Relaxed structures: Fm-3m Rh(111) on Cmcm InBr(010)

10 cells of Rh(111) on 3 of InBr(010), with [1-21] along [001]; the film is strained by +0.6% and −2.3% in the plane and +0.6% along its normal. The learned potential PET-MAD placed the film on the substrate, for up to three pairs of terminations. DFT then relaxed up to 6 Å on each side of the interface, with the rest of the substrate held and the rest of the film rigid, and the same atoms of each slab alone.

The interface (Br24In24Rh60), relaxed in r2SCAN+rVV10:
108
Lattice="0 4.5398 0 -13.4975 0 0 0 0 50.4" pbc="T T F"
In -13.496 3.402 7.628
In -8.997 3.402 7.628
In -4.498 3.402 7.628
Br -11.248 1.142 8.216
Br -6.749 1.142 8.216
Br -2.25 1.142 8.216
Br -8.998 3.412 10.619
Br -4.499 3.412 10.619
Br 0 3.412 10.619
In -11.247 1.138 11.199
In -6.748 1.138 11.199
In -2.249 1.138 11.199
In -11.248 3.405 13.771
In -6.749 3.405 13.771
In -2.25 3.405 13.771
Br -8.998 1.135 14.365
Br -4.499 1.135 14.365
Br 0 1.135 14.365
Br -11.248 3.405 16.756
Br -6.749 3.405 16.756
Br -2.25 3.405 16.756
In -8.998 1.135 17.35
In -4.499 1.135 17.35
In 0 1.135 17.35
In -8.998 3.405 19.879
In -4.499 3.405 19.879
In 0 3.405 19.879
Br -11.248 1.135 20.473
Br -6.749 1.135 20.473
Br -2.25 1.135 20.473
Br -8.998 3.405 22.864
Br -4.499 3.405 22.864
Br 0 3.405 22.864
In -11.248 1.135 23.458
In -6.749 1.135 23.458
In -2.25 1.135 23.458
In -6.692 3.4 25.801
In -2.297 3.398 25.862
In -11.213 3.357 26.181
Br -4.489 1.176 26.51
Br -8.956 1.112 26.81
Br -13.494 1.102 26.878
Br -6.58 3.477 28.624
Br -2.407 3.45 28.698
Br -11.151 3.232 29.099
In -4.505 1.772 29.619
In -8.626 1.325 29.664
In -0.196 1.294 29.684
Rh -11.114 2.918 31.846
Rh -12.433 0.626 31.925
Rh -9.786 0.624 31.926
Rh -7.049 0.639 31.89
Rh -4.356 0.605 31.91
Rh -1.68 0.633 31.899
Rh -8.398 2.926 31.9
Rh -5.737 2.917 31.909
Rh -2.986 2.914 31.903
Rh -0.319 2.926 31.893
Rh -12.457 2.175 34.07
Rh -9.762 2.176 34.07
Rh -7.064 2.166 34.087
Rh -4.36 2.174 34.071
Rh -1.657 2.168 34.084
Rh -11.108 4.435 34.072
Rh -8.406 4.438 34.087
Rh -5.709 4.439 34.077
Rh -3.016 4.439 34.074
Rh -0.314 4.437 34.088
Rh -11.109 1.426 36.251
Rh -8.412 1.425 36.261
Rh -5.708 1.427 36.255
Rh -3.011 1.427 36.252
Rh -0.309 1.426 36.26
Rh -12.457 3.697 36.263
Rh -9.761 3.697 36.262
Rh -7.06 3.695 36.27
Rh -4.359 3.7 36.266
Rh -1.661 3.696 36.269
Rh -12.458 0.688 38.464
Rh -9.758 0.688 38.464
Rh -7.059 0.688 38.464
Rh -4.359 0.688 38.464
Rh -1.66 0.688 38.464
Rh -11.108 2.958 38.464
Rh -8.409 2.958 38.464
Rh -5.709 2.958 38.464
Rh -3.01 2.958 38.464
Rh -0.31 2.958 38.464
Rh -12.463 2.208 40.636
Rh -9.764 2.208 40.636
Rh -7.064 2.208 40.636
Rh -4.365 2.208 40.636
Rh -1.665 2.208 40.636
Rh -11.113 4.478 40.636
Rh -8.414 4.478 40.636
Rh -5.714 4.478 40.636
Rh -3.015 4.478 40.636
Rh -0.315 4.478 40.636
Rh -11.112 1.465 42.789
Rh -8.413 1.465 42.789
Rh -5.713 1.465 42.789
Rh -3.014 1.465 42.789
Rh -0.314 1.465 42.789
Rh -12.462 3.735 42.789
Rh -9.762 3.735 42.789
Rh -7.063 3.735 42.789
Rh -4.364 3.735 42.789
Rh -1.664 3.735 42.789

The strained slab of Fm-3m Rh(111) alone (Rh60), relaxed in r2SCAN+rVV10:
60
Lattice="0 4.5398 0 -13.4975 0 0 0 0 24" pbc="T T F"
Rh -12.45 0.647 6.557
Rh -9.75 0.647 6.557
Rh -7.051 0.647 6.557
Rh -4.351 0.647 6.556
Rh -1.652 0.647 6.557
Rh -11.1 2.917 6.557
Rh -8.401 2.917 6.557
Rh -5.701 2.917 6.557
Rh -3.002 2.917 6.557
Rh -0.302 2.917 6.557
Rh -12.451 2.176 8.719
Rh -9.752 2.176 8.719
Rh -7.053 2.176 8.719
Rh -4.353 2.176 8.719
Rh -1.653 2.175 8.719
Rh -11.101 4.446 8.719
Rh -8.402 4.446 8.719
Rh -5.703 4.446 8.719
Rh -3.003 4.446 8.719
Rh -0.303 4.446 8.719
Rh -11.102 1.438 10.897
Rh -8.402 1.438 10.897
Rh -5.703 1.438 10.897
Rh -3.003 1.438 10.897
Rh -0.303 1.438 10.897
Rh -12.451 3.708 10.897
Rh -9.752 3.708 10.897
Rh -7.052 3.708 10.897
Rh -4.353 3.708 10.897
Rh -1.653 3.708 10.896
Rh -12.45 0.694 13.105
Rh -9.751 0.694 13.105
Rh -7.051 0.694 13.105
Rh -4.352 0.694 13.105
Rh -1.652 0.694 13.105
Rh -11.101 2.964 13.105
Rh -8.401 2.964 13.105
Rh -5.702 2.964 13.105
Rh -3.002 2.964 13.105
Rh -0.303 2.964 13.105
Rh -12.456 2.214 15.277
Rh -9.756 2.214 15.277
Rh -7.057 2.214 15.277
Rh -4.357 2.214 15.277
Rh -1.658 2.214 15.277
Rh -11.106 4.484 15.277
Rh -8.406 4.484 15.277
Rh -5.707 4.484 15.277
Rh -3.007 4.484 15.277
Rh -0.308 4.484 15.277
Rh -11.105 1.471 17.43
Rh -8.405 1.471 17.43
Rh -5.706 1.471 17.43
Rh -3.006 1.471 17.43
Rh -0.307 1.471 17.43
Rh -12.454 3.741 17.43
Rh -9.755 3.741 17.43
Rh -7.056 3.741 17.43
Rh -4.356 3.741 17.43
Rh -1.657 3.741 17.43
